Relaxed point defects in BaIn2O4 (Pnma)

Each is one defect in a periodic cell, named by the atoms that it adds and removes. Nearby atoms may have rearranged, and its site needn't be the most stable one. Unless it was free, the lattice is the bulk crystal's, which may come from another functional.

In in place of one O atom (Ba12In25O47, charge +5), loosely relaxed in r2SCAN:
84
Lattice="0 -9.9831 0 -10.1581 0 0 0 0 -11.7614" pbc="T T T"
O -8.937 -4.134 -11.576
O -8.896 -7.454 -11.454
O -8.92 -0.897 -11.513
O -5.783 -7.516 -10.936
O -5.79 -4.162 -10.942
O -5.789 -0.83 -10.949
In -4.347 -9.167 -10.615
In -4.39 -5.835 -10.585
In -4.378 -2.501 -10.587
In -0.75 -7.478 -10.511
In -0.75 -4.167 -10.536
In -0.773 -0.862 -10.538
O -2.962 -7.506 -10.073
O -2.971 -4.164 -10.08
O -2.969 -0.852 -10.073
Ba -7.618 -2.517 -10.005
Ba -7.541 -9.164 -9.931
Ba -7.615 -5.807 -9.936
O -0.224 -9.236 -9.19
O -0.178 -5.802 -9.211
O -0.259 -2.471 -9.107
O -5.255 -5.855 -8.47
O -5.27 -2.481 -8.467
O -5.247 -9.186 -8.444
Ba -2.643 -9.202 -7.893
Ba -2.626 -5.806 -7.908
Ba -2.656 -2.585 -7.82
O -8.157 -0.876 -7.652
O -8.009 -7.488 -7.615
O -8.007 -4.243 -7.589
In -9.365 -9.065 -7.351
In -5.813 -7.497 -7.182
In -9.474 -5.857 -7.185
In -5.826 -4.181 -7.159
In -9.379 -2.688 -7.247
In -5.988 -0.859 -7.246
O -0.779 -7.567 -7.038
O -0.774 -4.236 -6.749
O -3.912 -4.176 -6.083
O -3.636 -7.499 -5.978
O -3.213 -0.869 -5.869
O -6.102 -9.214 -5.791
O -6.208 -5.886 -5.757
O -6.162 -2.436 -5.78
O -9.835 -9.679 -5.41
In -1.547 -7.201 -5.188
O -9.722 -2.425 -5.18
O -9.706 -6.079 -5.03
In -1.282 -1.145 -4.952
In -4.285 -9.169 -4.599
In -4.366 -5.774 -4.593
In -0.752 -4.242 -4.55
In -4.282 -2.559 -4.607
Ba -7.505 -7.478 -4.202
Ba -7.646 -4.188 -4.177
Ba -7.587 -0.91 -4.204
O -2.078 -9.057 -4.016
O -2.264 -5.734 -3.957
O -2.182 -2.668 -3.905
In -0.078 -8.99 -3.54
O -4.91 -7.501 -3.393
O -5.028 -4.151 -3.377
O -4.855 -0.85 -3.418
O -9.888 -4.155 -2.605
O -9.887 -0.724 -2.514
O -9.705 -7.53 -2.362
O -7.174 -9.173 -1.891
O -7.197 -5.834 -1.913
O -7.218 -2.48 -1.925
Ba -2.504 -7.455 -1.688
Ba -2.503 -4.168 -1.697
Ba -2.496 -0.852 -1.699
In -5.805 -0.844 -1.366
In -5.814 -7.491 -1.344
In -5.844 -4.161 -1.345
In -9.307 -2.508 -1.256
In -9.264 -5.768 -1.193
O -4.364 -9.159 -0.985
O -4.399 -5.836 -0.959
O -4.397 -2.495 -0.967
In -9.128 -9.158 -0.928
O -1.05 -9.149 -0.165
O -1.066 -5.833 -0.185
O -1.08 -2.499 -0.171

In in place of one O atom (Ba12In25O47, charge -1), loosely relaxed in r2SCAN:
84
Lattice="0 -9.9831 0 -10.1581 0 0 0 0 -11.7614" pbc="T T T"
O -8.896 -7.494 -11.54
O -8.996 -4.19 -11.538
O -9.034 -0.946 -11.49
O -5.769 -4.162 -10.855
O -5.693 -7.454 -10.762
O -5.684 -0.873 -10.698
In -4.311 -9.139 -10.471
In -0.736 -7.515 -10.519
In -0.783 -4.186 -10.484
In -0.777 -0.87 -10.501
In -4.32 -5.819 -10.413
In -4.317 -2.514 -10.406
Ba -7.612 -5.836 -9.966
Ba -7.64 -2.524 -9.96
Ba -7.642 -9.193 -9.855
O -2.895 -7.48 -9.924
O -2.95 -4.175 -9.906
O -2.906 -0.845 -9.915
O -0.183 -9.163 -9.2
O -0.171 -5.849 -9.19
O -0.202 -2.535 -9.165
O -5.268 -9.151 -8.398
O -5.258 -5.809 -8.398
O -5.263 -2.51 -8.385
Ba -2.575 -9.154 -7.696
O -8.029 -4.165 -7.682
O -8.03 -7.505 -7.641
Ba -2.555 -5.825 -7.647
Ba -2.564 -2.503 -7.632
O -8.041 -0.829 -7.649
In -9.416 -5.822 -7.187
In -9.422 -2.511 -7.181
In -9.439 -9.158 -7.133
In -5.839 -7.487 -7.129
In -5.878 -4.154 -7.125
In -5.855 -0.829 -7.114
O -0.704 -7.503 -6.773
O -0.701 -4.171 -6.77
O -0.714 -0.825 -6.784
O -3.889 -7.497 -6.083
O -3.933 -4.149 -6.081
O -3.895 -0.814 -6.064
O -6.235 -9.15 -5.67
O -6.227 -5.82 -5.711
O -6.243 -2.475 -5.694
O -9.465 -9.164 -4.96
O -9.417 -5.819 -5.046
O -9.422 -2.493 -5.043
In -4.252 -5.786 -4.666
In -0.796 -0.878 -4.659
In -4.253 -9.145 -4.629
In -0.778 -7.454 -4.646
In -0.688 -4.16 -4.609
In -4.286 -2.493 -4.641
Ba -7.584 -7.439 -4.193
O -2.115 -5.773 -4.186
O -2.14 -2.545 -4.196
O -2.091 -9.161 -4.051
Ba -7.569 -4.146 -4.083
Ba -7.587 -0.857 -4.086
O -4.75 -7.426 -3.384
O -4.838 -4.143 -3.316
O -4.844 -0.836 -3.343
O -0.041 -7.293 -2.637
O -9.966 -4.174 -2.564
O -0.086 -1.118 -2.643
O -7.23 -5.606 -1.867
Ba -2.53 -7.431 -1.781
Ba -2.437 -4.152 -1.823
O -7.25 -2.585 -1.839
Ba -2.617 -0.892 -1.788
In -9.922 -9.247 -1.707
In -7.534 -8.924 -1.252
In -5.633 -7.257 -1.312
In -5.817 -4.107 -1.273
In -9.32 -5.825 -1.244
In -9.356 -2.541 -1.203
In -5.782 -0.914 -1.163
O -4.195 -9.136 -0.816
O -4.288 -5.719 -0.834
O -4.367 -2.522 -0.829
O -1.234 -9.167 -0.209
O -1.122 -5.848 -0.15
O -1.199 -2.548 -0.144

In in place of one O atom (Ba12In25O47, charge -3), loosely relaxed in r2SCAN:
84
Lattice="0 -9.9831 0 -10.1581 0 0 0 0 -11.7614" pbc="T T T"
O -9.002 -7.49 -11.564
O -9.043 -4.155 -11.604
O -9.001 -0.824 -11.562
O -5.776 -7.438 -10.917
O -5.751 -4.155 -10.93
O -5.77 -0.872 -10.899
In -4.237 -9.145 -10.547
In -0.779 -7.475 -10.48
In -4.321 -5.804 -10.52
In -0.845 -4.164 -10.542
In -4.31 -2.513 -10.521
In -0.77 -0.84 -10.462
O -2.916 -7.408 -10.051
Ba -7.656 -5.78 -10.05
O -2.963 -4.164 -10.029
Ba -7.659 -2.525 -10.03
O -2.919 -0.897 -10.028
Ba -7.602 -9.145 -9.889
O -0.323 -9.135 -9.188
O -0.289 -5.766 -9.233
O -0.315 -2.569 -9.233
O -4.958 -9.102 -8.641
O -5.193 -5.673 -8.502
O -5.17 -2.67 -8.505
O -8.411 -0.98 -8.175
O -8.249 -7.283 -8.111
Ba -2.544 -5.811 -7.698
O -8.033 -4.143 -7.678
Ba -2.543 -2.525 -7.694
Ba -2.586 -9.147 -7.606
In -5.705 -7.306 -7.329
In -5.655 -1.038 -7.328
In -9.428 -5.831 -7.208
In -9.446 -2.497 -7.203
In -9.44 -9.181 -7.142
In -5.888 -4.168 -7.074
O -0.703 -4.166 -6.768
O -0.723 -7.493 -6.747
O -0.756 -0.837 -6.729
In -6.913 -9.192 -6.135
O -3.753 -7.385 -6.012
O -3.841 -4.163 -6.04
O -3.772 -0.933 -6.022
O -6.218 -5.72 -5.624
O -6.208 -2.612 -5.62
O -9.469 -5.82 -5.019
O -9.471 -2.5 -5.016
O -9.68 -9.154 -4.733
In -4.473 -9.147 -4.621
In -0.838 -7.497 -4.608
In -4.275 -5.815 -4.62
In -0.707 -4.162 -4.61
In -4.277 -2.508 -4.612
In -0.84 -0.826 -4.594
Ba -7.569 -4.165 -4.099
O -2.289 -9.152 -4.026
O -2.087 -5.799 -4.023
O -2.093 -2.523 -4.025
Ba -7.714 -7.375 -3.884
Ba -7.717 -0.957 -3.856
O -4.846 -4.163 -3.286
O -4.898 -7.397 -3.242
O -4.901 -0.921 -3.239
O -9.931 -4.157 -2.571
O -10.002 -7.461 -2.49
O -10.014 -0.857 -2.485
Ba -2.504 -7.489 -1.782
Ba -2.477 -4.157 -1.812
Ba -2.505 -0.826 -1.775
O -7.211 -9.153 -1.745
O -7.196 -5.794 -1.712
O -7.196 -2.527 -1.699
In -5.791 -7.469 -1.269
In -5.763 -4.158 -1.294
In -5.79 -0.847 -1.258
In -9.397 -9.149 -1.199
In -9.39 -5.811 -1.234
In -9.396 -2.504 -1.225
O -4.356 -9.15 -0.897
O -4.317 -5.806 -0.901
O -4.316 -2.505 -0.897
O -1.183 -9.152 -0.165
O -1.168 -5.82 -0.213
O -1.174 -2.493 -0.205

In in place of one O atom (Ba12In25O47, charge +2, atomic moments summing to 0.8 μB), loosely relaxed in r2SCAN:
84
Lattice="0 -9.9831 0 -10.1581 0 0 0 0 -11.7614" pbc="T T T"
O -8.862 -7.53 -11.583
O -8.932 -4.161 -11.57
O -8.863 -0.792 -11.584
O -5.763 -7.5 -10.863
O -5.772 -4.159 -10.857
O -5.762 -0.819 -10.861
In -0.732 -7.513 -10.553
In -0.732 -0.805 -10.554
In -4.334 -9.151 -10.496
In -0.748 -4.16 -10.472
In -4.322 -5.811 -10.428
In -4.323 -2.506 -10.428
O -2.927 -7.498 -10.024
Ba -7.615 -5.826 -9.964
Ba -7.615 -2.492 -9.964
O -2.926 -0.819 -10.023
O -2.93 -4.159 -9.941
Ba -7.594 -9.151 -9.609
O -0.179 -9.151 -9.239
O -0.153 -5.852 -9.212
O -0.153 -2.466 -9.213
O -5.235 -9.151 -8.388
O -5.261 -5.846 -8.415
O -5.261 -2.472 -8.415
Ba -2.585 -9.152 -7.73
Ba -2.569 -5.826 -7.662
O -8.017 -4.16 -7.693
Ba -2.569 -2.494 -7.663
O -8.038 -7.513 -7.546
O -8.038 -0.808 -7.547
In -9.421 -5.807 -7.196
In -9.422 -2.513 -7.196
In -9.474 -9.152 -7.069
In -5.813 -7.483 -7.073
In -5.866 -4.159 -7.132
In -5.813 -0.836 -7.073
O -0.726 -7.511 -6.789
O -0.72 -4.16 -6.795
O -0.727 -0.809 -6.789
O -3.929 -4.16 -6.072
O -3.85 -7.513 -5.983
O -3.85 -0.807 -5.983
O -6.213 -9.152 -5.661
O -6.217 -5.826 -5.692
O -6.217 -2.492 -5.691
O -9.441 -5.808 -5.062
O -9.441 -2.511 -5.062
O -9.539 -9.153 -4.865
In -0.835 -7.392 -4.692
In -0.836 -0.929 -4.692
In -4.265 -9.152 -4.572
In -4.278 -5.797 -4.623
In -0.694 -4.16 -4.617
In -4.278 -2.523 -4.623
Ba -7.601 -7.448 -4.176
Ba -7.601 -0.872 -4.174
O -2.144 -5.768 -4.119
Ba -7.564 -4.16 -4.094
O -2.143 -2.553 -4.118
O -2.02 -9.153 -3.864
O -4.9 -7.478 -3.297
O -4.863 -4.16 -3.289
O -4.899 -0.842 -3.298
O -10.142 -7.186 -2.689
O -10.14 -1.135 -2.689
O -9.89 -4.161 -2.565
In -10.145 -9.152 -2.162
O -7.161 -5.84 -1.796
Ba -2.41 -4.16 -1.787
O -7.163 -2.478 -1.797
Ba -2.574 -7.4 -1.742
Ba -2.575 -0.919 -1.742
In -5.681 -7.379 -1.261
In -5.782 -4.159 -1.264
In -5.682 -0.938 -1.261
In -9.315 -5.796 -1.227
In -9.315 -2.526 -1.227
In -7.892 -9.153 -0.859
O -4.352 -9.15 -0.906
O -4.329 -5.768 -0.831
O -4.33 -2.55 -0.832
O -1.163 -9.151 -0.332
O -1.078 -5.832 -0.15
O -1.078 -2.488 -0.15

In in place of one O atom (Ba12In25O47, charge +4, atomic moments summing to 0.7 μB), loosely relaxed in r2SCAN:
84
Lattice="0 -9.9831 0 -10.1581 0 0 0 0 -11.7614" pbc="T T T"
O -9.019 -7.478 -11.595
O -9.004 -4.16 -11.57
O -9.018 -0.841 -11.595
O -5.758 -4.16 -10.905
O -5.74 -7.513 -10.806
O -5.74 -0.808 -10.806
In -4.302 -9.152 -10.532
In -0.83 -7.458 -10.538
In -4.294 -5.797 -10.512
In -0.777 -4.159 -10.481
In -4.294 -2.524 -10.512
In -0.829 -0.859 -10.538
Ba -7.676 -9.152 -10.054
Ba -7.643 -5.818 -10.023
O -2.919 -4.161 -9.953
Ba -7.643 -2.501 -10.022
O -2.991 -7.496 -9.905
O -2.991 -0.825 -9.906
O -0.299 -9.15 -9.296
O -0.175 -5.85 -9.165
O -0.175 -2.467 -9.165
O -5.221 -5.693 -8.5
O -5.223 -2.628 -8.5
O -5.459 -9.152 -8.233
Ba -2.743 -9.153 -7.693
Ba -2.542 -5.796 -7.657
O -8.027 -4.161 -7.657
Ba -2.542 -2.526 -7.656
O -8.041 -7.58 -7.646
O -8.04 -0.744 -7.643
In -9.875 -9.152 -7.355
In -5.667 -7.231 -7.27
In -5.667 -1.09 -7.269
In -9.431 -5.8 -7.156
In -9.431 -2.522 -7.156
In -5.894 -4.161 -7.097
O -0.789 -7.478 -6.724
O -0.697 -4.161 -6.733
O -0.79 -0.842 -6.724
In -7.378 -9.152 -6.398
O -3.975 -7.558 -6.015
O -3.953 -4.162 -6.032
O -3.974 -0.767 -6.015
O -6.24 -5.875 -5.725
O -6.24 -2.447 -5.723
O -9.142 -9.153 -5.212
O -9.403 -5.848 -5.014
O -9.404 -2.475 -5.013
In -0.675 -7.434 -4.581
In -4.265 -5.814 -4.586
In -0.714 -4.161 -4.58
In -4.265 -2.51 -4.585
In -0.677 -0.889 -4.58
In -4.081 -9.154 -4.508
O -1.958 -9.153 -4.12
O -2.103 -5.828 -4.102
Ba -7.573 -4.163 -4.135
O -2.104 -2.494 -4.102
Ba -7.546 -7.379 -3.805
Ba -7.548 -0.939 -3.805
O -4.854 -7.529 -3.335
O -4.906 -4.162 -3.318
O -4.854 -0.795 -3.335
O -9.921 -7.502 -2.582
O -9.92 -4.161 -2.571
O -9.922 -0.82 -2.582
Ba -2.453 -7.477 -1.78
Ba -2.486 -4.161 -1.775
Ba -2.453 -0.843 -1.779
O -7.159 -9.152 -1.704
O -7.172 -5.834 -1.725
O -7.173 -2.486 -1.725
In -5.787 -4.16 -1.28
In -9.386 -9.152 -1.218
In -5.742 -7.496 -1.207
In -9.375 -5.807 -1.225
In -9.374 -2.514 -1.224
In -5.744 -0.825 -1.207
O -4.32 -9.152 -0.895
O -4.34 -5.845 -0.891
O -4.341 -2.475 -0.891
O -1.185 -9.151 -0.176
O -1.173 -5.812 -0.157
O -1.173 -2.507 -0.157

In in place of one Ba atom (Ba11In25O48, charge +1), loosely relaxed in r2SCAN:
84
Lattice="0 -9.9831 0 -10.1581 0 0 0 0 -11.7614" pbc="T T T"
O -8.958 -4.159 -11.568
O -8.951 -7.629 -11.538
O -8.949 -0.689 -11.537
In -7.495 -9.15 -11.075
O -5.98 -7.633 -10.919
O -5.821 -4.16 -10.855
O -5.981 -0.685 -10.919
In -0.799 -7.506 -10.47
In -0.767 -4.159 -10.492
In -0.799 -0.812 -10.47
In -4.38 -9.151 -10.435
In -4.373 -5.8 -10.431
In -4.372 -2.52 -10.43
O -3.018 -7.471 -10
O -2.955 -4.16 -9.99
O -3.018 -0.848 -10
Ba -7.696 -5.895 -9.877
Ba -7.695 -2.423 -9.876
O -0.273 -9.151 -9.194
O -0.22 -5.828 -9.194
O -0.22 -2.489 -9.194
O -5.295 -5.831 -8.452
O -5.295 -2.487 -8.452
O -5.23 -9.152 -8.423
Ba -2.569 -9.151 -7.651
Ba -2.58 -5.828 -7.654
Ba -2.581 -2.493 -7.653
O -8.047 -7.449 -7.602
O -8.056 -4.16 -7.648
O -8.047 -0.871 -7.598
In -9.369 -9.152 -7.255
In -5.887 -7.511 -7.156
In -5.888 -0.808 -7.155
In -9.448 -5.821 -7.135
In -5.885 -4.16 -7.126
In -9.448 -2.499 -7.135
O -0.712 -7.486 -6.767
O -0.714 -0.833 -6.767
O -0.726 -4.16 -6.735
O -3.918 -4.16 -6.054
O -3.91 -7.482 -6.045
O -3.911 -0.838 -6.045
O -6.228 -9.151 -5.699
O -6.227 -5.825 -5.706
O -6.227 -2.496 -5.705
O -9.441 -9.152 -5.017
O -9.443 -5.819 -4.976
O -9.445 -2.501 -4.976
In -4.265 -9.152 -4.65
In -0.724 -7.491 -4.624
In -4.272 -5.816 -4.633
In -0.72 -4.16 -4.571
In -4.273 -2.504 -4.633
In -0.725 -0.829 -4.624
Ba -7.58 -7.481 -4.152
Ba -7.581 -0.839 -4.153
O -2.095 -9.152 -4.052
O -2.107 -5.825 -4.057
Ba -7.56 -4.159 -4.099
O -2.108 -2.495 -4.057
O -4.87 -7.494 -3.326
O -4.849 -4.16 -3.274
O -4.87 -0.826 -3.326
O -9.94 -7.453 -2.558
O -9.94 -0.868 -2.559
O -9.938 -4.161 -2.534
Ba -2.493 -7.473 -1.785
O -7.18 -5.837 -1.79
O -7.18 -2.481 -1.79
Ba -2.493 -0.846 -1.785
Ba -2.48 -4.16 -1.742
O -7.218 -9.15 -1.574
In -9.541 -9.152 -1.368
In -5.74 -7.453 -1.345
In -5.741 -0.865 -1.346
In -9.322 -5.809 -1.239
In -5.817 -4.16 -1.249
In -9.323 -2.511 -1.241
O -4.366 -9.151 -0.861
O -4.375 -5.84 -0.805
O -4.377 -2.477 -0.804
O -1.202 -9.151 -0.178
O -1.085 -5.861 -0.162
O -1.085 -2.458 -0.161

In in place of one Ba atom (Ba11In25O48, charge -1), loosely relaxed in r2SCAN:
84
Lattice="0 -9.9831 0 -10.1581 0 0 0 0 -11.7614" pbc="T T T"
O -8.977 -7.514 -11.616
O -8.979 -4.16 -11.59
O -8.977 -0.803 -11.614
O -5.83 -7.51 -10.92
O -5.814 -4.16 -10.893
O -5.83 -0.811 -10.923
In -4.418 -9.151 -10.465
In -0.786 -7.502 -10.523
In -4.374 -5.825 -10.495
In -0.783 -4.159 -10.523
In -4.375 -2.494 -10.495
In -0.787 -0.817 -10.522
In -7.668 -9.151 -10.221
O -2.983 -7.479 -10.006
O -2.972 -4.16 -9.999
O -2.984 -0.84 -10.006
Ba -7.676 -5.902 -9.939
Ba -7.678 -2.416 -9.939
O -0.306 -9.152 -9.205
O -0.221 -5.822 -9.211
O -0.221 -2.495 -9.211
O -5.284 -5.82 -8.456
O -5.285 -2.497 -8.456
O -5.185 -9.151 -8.409
Ba -2.564 -9.151 -7.677
Ba -2.587 -5.83 -7.696
O -8.056 -4.159 -7.665
Ba -2.588 -2.489 -7.696
O -8.046 -7.418 -7.559
O -8.047 -0.901 -7.553
In -9.364 -9.151 -7.285
In -5.88 -7.502 -7.173
In -9.451 -5.812 -7.156
In -9.452 -2.506 -7.156
In -5.882 -0.817 -7.172
In -5.879 -4.159 -7.145
O -0.717 -7.479 -6.776
O -0.738 -4.16 -6.759
O -0.718 -0.839 -6.775
O -3.906 -7.479 -6.065
O -3.9 -4.159 -6.074
O -3.907 -0.839 -6.065
O -6.22 -9.151 -5.719
O -6.214 -5.815 -5.715
O -6.214 -2.503 -5.714
O -9.427 -9.151 -5.067
O -9.441 -5.806 -4.995
O -9.443 -2.512 -4.995
In -4.267 -9.151 -4.652
In -0.702 -7.495 -4.626
In -4.265 -5.823 -4.644
In -0.719 -4.159 -4.594
In -4.266 -2.496 -4.644
In -0.703 -0.822 -4.626
Ba -7.567 -0.831 -4.15
O -2.096 -9.15 -4.095
Ba -7.566 -7.485 -4.149
O -2.099 -5.825 -4.082
Ba -7.559 -4.159 -4.111
O -2.099 -2.493 -4.083
O -4.853 -7.489 -3.336
O -4.848 -4.16 -3.327
O -4.853 -0.829 -3.336
O -9.935 -7.486 -2.587
O -9.941 -4.16 -2.561
O -9.936 -0.832 -2.587
O -7.178 -9.151 -1.871
Ba -2.485 -7.488 -1.793
O -7.176 -5.821 -1.832
Ba -2.486 -4.159 -1.781
O -7.177 -2.497 -1.833
Ba -2.485 -0.833 -1.793
In -9.344 -9.151 -1.283
In -5.798 -7.496 -1.312
In -9.34 -5.822 -1.263
In -5.801 -4.159 -1.288
In -9.34 -2.497 -1.265
In -5.799 -0.824 -1.313
O -4.355 -9.152 -0.888
O -4.359 -5.824 -0.892
O -4.36 -2.496 -0.892
O -1.152 -9.151 -0.211
O -1.142 -5.83 -0.189
O -1.141 -2.488 -0.188
